Relaxed structures: R-3m Bi2Te3(0001) on R3m InSe(0001)

7 cells of Bi2Te3(0001) on 9 of InSe(0001), with [1-540] along [1-210]; the film is strained by +3.8% and +3.8% in the plane and −5.1% along its normal. The learned potential PET-MAD placed the film on the substrate, for up to three pairs of terminations. DFT then relaxed up to 6 Å on each side of the interface, with the rest of the substrate held and the rest of the film rigid, and the same atoms of each slab alone.

The strained slab of R-3m Bi2Te3(0001) alone (42 Bi and 63 Te atoms), relaxed in r2SCAN+rVV10:
105
Lattice="12.066 0 0 -6.033 10.4495 0 0 0 40.32" pbc="T T F"
Te 3.928 0.785 6.552
Te 8.237 2.278 6.552
Te 0.48 3.77 6.551
Te 4.79 5.263 6.552
Te -2.967 6.756 6.552
Te 1.342 8.249 6.552
Te 5.651 9.741 6.552
Bi 1.341 1.282 8.174
Bi 5.65 2.775 8.174
Bi -2.106 4.268 8.174
Bi 2.203 5.76 8.174
Bi 6.512 7.253 8.174
Bi -1.244 8.746 8.174
Bi 3.065 10.239 8.174
Te 6.513 0.286 10.146
Te 10.823 1.779 10.146
Te 3.066 3.272 10.146
Te 7.375 4.765 10.146
Te -0.381 6.258 10.146
Te 3.928 7.75 10.146
Te -3.829 9.243 10.146
Bi 3.925 0.782 12.121
Bi 8.235 2.275 12.121
Bi 0.478 3.768 12.121
Bi 4.787 5.26 12.121
Bi -2.97 6.753 12.121
Bi 1.34 8.246 12.121
Bi 5.649 9.739 12.121
Te 1.341 1.28 13.747
Te 5.65 2.772 13.747
Te -2.107 4.265 13.747
Te 2.203 5.758 13.747
Te 6.512 7.251 13.747
Te -1.245 8.743 13.747
Te 3.064 10.236 13.747
Te 6.513 0.284 16.581
Te 10.822 1.777 16.581
Te 3.065 3.27 16.581
Te 7.374 4.763 16.581
Te -0.382 6.255 16.581
Te 3.927 7.748 16.581
Te -3.83 9.241 16.581
Bi 3.928 0.783 18.208
Bi 8.237 2.276 18.208
Bi 0.48 3.769 18.208
Bi 4.789 5.261 18.208
Bi -2.967 6.754 18.208
Bi 1.342 8.247 18.208
Bi 5.651 9.74 18.208
Te 1.341 1.279 20.158
Te 5.651 2.772 20.158
Te -2.106 4.265 20.158
Te 2.203 5.758 20.158
Te 6.513 7.251 20.158
Te -1.244 8.743 20.158
Te 3.065 10.236 20.158
Bi 6.511 0.284 22.108
Bi 10.82 1.777 22.108
Bi 3.063 3.27 22.108
Bi 7.373 4.763 22.108
Bi -0.384 6.256 22.108
Bi 3.925 7.748 22.108
Bi -3.831 9.241 22.108
Te 3.926 0.782 23.734
Te 8.236 2.275 23.734
Te 0.479 3.768 23.734
Te 4.788 5.26 23.734
Te -2.969 6.753 23.734
Te 1.341 8.246 23.734
Te 5.65 9.739 23.734
Te 1.341 1.279 26.568
Te 5.651 2.772 26.568
Te -2.106 4.265 26.568
Te 2.203 5.758 26.568
Te 6.513 7.251 26.568
Te -1.244 8.743 26.568
Te 3.065 10.236 26.568
Bi 6.513 0.286 28.195
Bi 10.822 1.778 28.195
Bi 3.066 3.271 28.195
Bi 7.375 4.764 28.195
Bi -0.382 6.257 28.195
Bi 3.928 7.75 28.195
Bi -3.829 9.242 28.195
Te 3.926 0.786 30.149
Te 8.235 2.279 30.149
Te 0.478 3.772 30.149
Te 4.788 5.264 30.149
Te -2.969 6.757 30.149
Te 1.34 8.25 30.149
Te 5.649 9.743 30.149
Bi 1.339 1.286 32.148
Bi 5.648 2.778 32.148
Bi -2.108 4.271 32.148
Bi 2.201 5.764 32.148
Bi 6.51 7.257 32.148
Bi -1.246 8.749 32.148
Bi 3.063 10.242 32.148
Te 6.511 0.291 33.768
Te 10.82 1.784 33.768
Te 3.064 3.277 33.768
Te 7.373 4.769 33.768
Te -0.384 6.262 33.768
Te 3.925 7.755 33.768
Te -3.831 9.248 33.768
